Relaxed point defects in GaAl3P4 (P-43m)

Each is one defect in a periodic cell, named by the atoms that it adds and removes. Nearby atoms may have rearranged, and its site needn't be the most stable one. Unless it was free, the lattice is the bulk crystal's, which may come from another functional.

Co in place of one Al atom (Al17CoGa6P24, charge +2), relaxed in HSE06:
48
Lattice="-5.4738 -5.4738 5.4738 -5.4738 5.4738 5.4738 -5.4738 0 -10.9475" pbc="T T T"
P -6.749 1.472 -6.938
Al -8.228 -2.672 -5.472
Ga -10.892 0.004 -5.481
Ga -5.397 0.018 -5.484
Al -8.195 2.801 -5.476
P -6.832 -1.341 -4.136
P -9.556 1.385 -4.128
P -9.689 -3.987 -3.996
P -12.2 -1.473 -3.997
Al -8.215 -0.002 -2.793
Co -10.956 -2.735 -2.727
Al -13.679 -0.005 -2.682
Al -2.738 -0.01 -2.737
Al -10.95 2.736 -2.737
Al -5.49 2.736 -2.701
P -9.694 -1.473 -1.477
P -4.101 -1.383 -1.379
P -6.877 1.336 -1.373
P -9.574 4.087 -1.371
P -15.067 -1.34 -1.336
P -12.344 1.388 -1.345
Al -8.212 -2.792 -0.015
Ga -11.008 0.001 0.002
Ga -5.482 -0.02 -0.017
Ga -0.078 0.02 0.009
Al -8.203 2.721 0.008
P -6.865 -1.384 1.337
P -9.57 1.328 1.346
P -9.584 -4.082 1.39
P -12.339 -1.34 1.402
P -4.137 1.373 1.374
P -6.847 4.092 1.379
Al -5.459 -2.741 2.698
Al -8.21 -0.03 2.734
Al -2.723 0.028 2.674
Al -10.93 2.734 2.705
Al -13.703 0.031 2.802
Al -5.492 2.735 2.767
P -6.84 -4.081 4.085
P -9.556 -1.383 4.132
P -4.09 -1.344 4.077
P -6.853 1.33 4.125
P -12.285 1.375 4.099
Al -8.21 -2.79 5.489
Ga -10.941 -0.021 5.487
Al -8.219 2.719 5.466
P -9.547 1.333 6.845
P -6.85 4.089 6.845

Co in place of one Al atom (Al17CoGa6P24, charge +1, atomic moments summing to 1.4 μB), relaxed in HSE06:
48
Lattice="-5.4738 -5.4738 5.4738 -5.4738 5.4738 5.4738 -5.4738 0 -10.9475" pbc="T T T"
P -6.856 -1.355 -9.552
P -6.876 1.448 -6.877
P -9.577 -1.366 -6.83
P -9.611 4.134 -6.799
Al -8.178 -2.717 -5.482
Ga -5.425 0.046 -5.513
Al -8.24 2.767 -5.455
Ga -10.986 -5.428 -5.424
Ga -10.933 -0.033 -5.435
P -6.811 -1.341 -4.144
P -9.583 1.364 -4.095
P -9.545 -4.026 -4.049
P -12.346 -1.42 -4.024
Al -8.18 0.003 -2.775
Co -10.949 -2.755 -2.737
Al -13.714 0.008 -2.694
Al -2.733 -0.001 -2.731
Al -5.465 2.728 -2.735
Al -10.943 2.75 -2.733
P -9.555 -1.422 -1.43
P -4.093 -1.378 -1.371
P -12.308 1.37 -1.375
P -6.85 1.366 -1.375
P -9.56 4.12 -1.386
Al -8.173 -2.767 -0.015
Ga -10.964 -0.032 -0.034
Ga -5.48 -0.008 -0.012
Al -8.211 2.738 -0.004
P -9.566 1.337 1.346
P -9.557 -4.088 1.362
P -12.309 -1.369 1.371
P -6.847 -1.369 1.361
P -4.148 1.369 1.383
P -6.847 4.1 1.378
Al -5.482 -2.733 2.744
Al -13.653 0.018 2.745
Al -8.212 -0.019 2.744
Al -2.761 0.022 2.728
Al -10.923 2.741 2.71
Al -5.498 2.741 2.772
P -6.854 -4.086 4.122
P -9.576 -1.378 4.119
P -6.854 1.339 4.139
P -12.273 1.367 4.095
Al -8.242 -2.765 5.497
Ga -10.934 -0.005 5.489
Al -8.211 2.737 5.49
P -9.576 1.372 6.864

Co in place of one Al atom (Al17CoGa6P24, atomic moments summing to 2 μB), relaxed in HSE06:
48
Lattice="-5.4738 -5.4738 5.4738 -5.4738 5.4738 5.4738 -5.4738 0 -10.9475" pbc="T T T"
P -6.832 -1.345 -9.57
Al -8.198 0.046 -8.221
P -9.55 -1.356 -6.849
P -6.855 1.456 -6.841
Ga -10.941 -5.429 -5.462
Al -8.179 -2.743 -5.502
Ga -10.955 -0.047 -5.458
Ga -5.469 0.046 -5.49
Al -8.244 2.745 -5.443
P -9.572 -4.025 -4.107
P -6.832 -1.363 -4.125
P -9.599 1.344 -4.091
Co -10.946 -2.738 -2.74
Al -13.675 -0.04 -2.734
Al -8.231 -0.043 -2.741
Al -2.734 -0.003 -2.735
Al -10.95 2.74 -2.735
Al -5.499 2.731 -2.741
P -6.834 -4.096 -1.361
P -9.586 -1.448 -1.365
P -4.094 -1.379 -1.367
P -12.3 1.343 -1.384
P -6.866 1.347 -1.378
P -9.586 4.131 -1.382
Al -8.193 -2.74 0.021
Ga -10.94 -0.041 -0.013
Ga -5.479 -0.008 -0.005
Al -8.223 2.74 -0.019
P -9.574 -4.098 1.382
P -12.34 -1.356 1.381
P -6.833 -1.373 1.382
P -9.575 1.36 1.358
P -4.122 1.376 1.361
P -6.854 4.094 1.367
Al -5.452 -2.735 2.74
Al -13.698 0.048 2.733
Al -8.215 -0.006 2.738
Al -10.94 2.738 2.73
Al -5.486 2.734 2.746
P -6.843 -4.094 4.096
P -9.594 -1.378 4.092
P -6.85 1.355 4.121
P -4.122 4.106 4.121
Al -8.233 -2.743 5.453
Ga -10.945 -0.005 5.475
Al -8.202 2.74 5.494
P -6.855 -1.45 6.852
P -9.562 1.353 6.853

Co in place of one Al atom (Al17CoGa6P24, charge -1, atomic moments summing to 2.6 μB), loosely relaxed in HSE06:
48
Lattice="-5.4738 -5.4738 5.4738 -5.4738 5.4738 5.4738 -5.4738 0 -10.9475" pbc="T T T"
Al -8.201 0.008 -8.181
P -6.828 1.383 -6.862
P -9.578 -1.379 -6.835
Al -8.225 -2.765 -5.457
Ga -5.505 0.005 -5.489
Al -8.201 2.71 -5.489
P -9.599 -4.09 -4.083
P -12.302 -1.386 -4.087
P -6.853 -1.377 -4.097
P -9.58 1.368 -4.101
P -4.103 1.364 -4.113
Al -13.666 -0.013 -2.753
Co -10.951 -2.736 -2.735
Al -5.486 -2.739 -2.732
Al -8.23 -0.013 -2.72
Al -2.739 0.006 -2.737
Al -10.948 2.737 -2.737
P -6.86 -4.106 -1.367
P -9.595 -1.387 -1.388
P -4.107 -1.368 -1.367
P -12.317 1.371 -1.372
P -6.845 1.376 -1.375
P -9.576 4.109 -1.371
Al -8.229 -2.712 -0.012
Ga -16.392 0.006 0.013
Ga -10.932 -0.018 -0.019
Ga -5.479 0.007 0.005
Al -8.215 2.739 -0.002
P -12.32 -1.378 1.361
P -6.845 -1.371 1.377
P -1.374 -1.364 1.373
P -9.584 1.375 1.373
P -4.092 1.367 1.366
P -6.842 4.106 1.368
Al -10.947 -2.738 2.724
Al -5.477 -2.738 2.75
Al -13.698 0.008 2.707
Al -8.212 0.009 2.737
Al -5.465 2.734 2.732
P -6.848 -4.11 4.113
P -9.579 -1.371 4.097
P -6.842 1.376 4.103
P -4.098 4.097 4.096
Al -8.194 -2.713 5.486
Ga -10.946 0.008 5.467
Ga -5.491 -0.017 5.491
Al -8.209 2.739 5.478
P -9.579 1.374 6.85

Co in place of one Al atom (Al17CoGa6P24, charge -2, atomic moments summing to 1.9 μB), relaxed in HSE06:
48
Lattice="-5.4738 -5.4738 5.4738 -5.4738 5.4738 5.4738 -5.4738 0 -10.9475" pbc="T T T"
P -6.845 -1.353 -9.573
Al -8.198 0.018 -8.159
P -9.585 -1.378 -6.834
P -6.852 1.392 -6.841
Al -8.219 -2.774 -5.463
Ga -5.531 0.017 -5.491
Al -8.205 2.698 -5.484
Ga -10.99 -0.041 -5.428
P -9.569 -4.085 -4.109
P -6.857 -1.377 -4.09
P -9.59 1.367 -4.093
P -12.262 -1.421 -4.044
Al -13.639 -0.034 -2.775
Co -10.947 -2.842 -2.74
Al -5.49 -2.735 -2.734
Al -8.258 -0.034 -2.699
Al -2.74 0.02 -2.737
Al -10.95 2.733 -2.737
P -6.864 -4.098 -1.367
P -9.635 -1.422 -1.429
P -4.107 -1.362 -1.369
P -12.309 1.367 -1.38
P -6.849 1.378 -1.378
P -9.579 4.119 -1.374
Al -8.255 -2.68 -0.036
Ga -16.367 0.016 0.014
Ga -10.907 -0.04 -0.047
Ga -5.477 0.019 0.008
Al -8.219 2.75 -0.007
P -9.578 -4.101 1.358
P -12.314 -1.378 1.359
P -6.848 -1.367 1.375
P -9.584 1.382 1.371
P -4.086 1.375 1.368
P -6.843 4.113 1.371
Al -10.947 -2.733 2.723
Al -13.699 0.017 2.687
Al -8.212 0.02 2.737
Al -5.462 2.737 2.734
Al -5.478 -2.734 2.752
P -6.849 -4.103 4.116
P -9.575 -1.368 4.101
P -6.84 1.382 4.104
Al -8.169 -2.681 5.511
Ga -10.948 0.018 5.464
Al -8.206 2.749 5.483
P -9.577 1.377 6.853
P -9.567 -1.379 9.563

Co in place of one Al atom (Al17CoGa6P24, charge -4), relaxed in HSE06:
48
Lattice="-5.4738 -5.4738 5.4738 -5.4738 5.4738 5.4738 -5.4738 0 -10.9475" pbc="T T T"
P -6.828 -1.332 -9.579
Al -8.139 0.058 -8.124
P -6.708 1.496 -6.976
P -9.556 -1.374 -6.828
Al -8.134 2.651 -5.555
Ga -5.595 0.044 -5.534
Al -8.271 -2.823 -5.413
Ga -11 -0.064 -5.411
P -6.886 -1.39 -4.087
P -9.563 1.362 -4.119
P -9.696 -3.982 -3.996
P -12.18 -1.489 -3.999
Al -13.578 -0.056 -2.809
Co -10.938 -2.735 -2.747
Al -5.501 -2.722 -2.736
Al -8.295 -0.06 -2.684
Al -2.73 0.047 -2.749
Al -10.938 2.72 -2.75
P -9.696 -1.486 -1.493
P -6.878 -4.094 -1.383
P -14.991 -1.39 -1.41
P -4.1 -1.341 -1.375
P -12.31 1.367 -1.375
P -6.842 1.394 -1.388
P -9.58 4.139 -1.386
Al -8.285 -2.657 -0.075
Ga -10.876 -0.06 -0.082
Ga -16.285 0.038 0.037
Ga -5.47 0.042 0.011
Al -8.221 2.769 -0.022
P -9.583 -4.099 1.334
P -12.322 -1.374 1.333
P -6.844 -1.356 1.375
P -9.581 1.41 1.375
P -4.055 1.382 1.361
P -6.831 4.13 1.357
Al -13.743 0.054 2.631
Al -10.945 -2.712 2.697
Al -8.203 0.05 2.732
Al -5.433 2.75 2.72
Al -5.463 -2.715 2.76
P -6.825 -4.105 4.12
P -9.565 -1.356 4.089
P -6.823 1.409 4.086
Ga -10.939 0.044 5.446
Al -8.115 -2.658 5.526
Al -8.186 2.769 5.478
P -9.564 1.392 6.846

Co in place of one Al atom (Al17CoGa6P24, charge -3, atomic moments summing to 1.7 μB), relaxed in HSE06:
48
Lattice="-5.4738 -5.4738 5.4738 -5.4738 5.4738 5.4738 -5.4738 0 -10.9475" pbc="T T T"
P -6.843 -1.363 -9.571
Al -8.165 0.024 -8.144
P -6.773 1.411 -6.881
P -9.563 4.088 -6.854
P -9.572 -1.374 -6.83
Ga -5.536 -0.007 -5.496
Al -8.177 2.686 -5.507
Al -8.237 -2.786 -5.442
P -9.604 -4.077 -4.05
P -6.865 -1.388 -4.081
P -9.571 1.358 -4.096
P -4.102 1.358 -4.121
Co -11.007 -2.686 -2.811
Al -5.48 -2.736 -2.717
Al -8.253 -0.051 -2.686
Al -2.734 0.031 -2.736
Al -10.948 2.734 -2.739
P -6.864 -4.107 -1.37
P -9.619 -1.442 -1.404
P -4.093 -1.363 -1.364
P -12.31 1.361 -1.37
P -6.844 1.374 -1.373
P -9.578 4.103 -1.366
Al -8.234 -2.697 -0.014
Ga -10.906 -0.058 -0.038
Ga -16.352 0.013 0.036
Ga -5.473 0.025 0.012
Al -8.217 2.733 0.008
P -12.318 -1.385 1.361
P -6.841 -1.37 1.386
P -9.594 1.374 1.38
P -4.079 1.365 1.378
P -6.847 4.112 1.365
Al -10.942 -2.746 2.717
Al -13.71 -0.002 2.689
Al -8.214 0.026 2.735
Al -5.462 2.733 2.719
Al -5.484 -2.739 2.762
P -6.839 -4.111 4.128
P -9.591 -1.37 4.082
P -6.833 1.388 4.091
Al -8.206 -2.715 5.476
Ga -10.946 0.031 5.466
Ga -5.499 -0.016 5.498
Al -8.201 2.728 5.481
P -6.877 -1.359 6.825
P -9.587 1.392 6.859
Al -8.191 -0.008 8.189
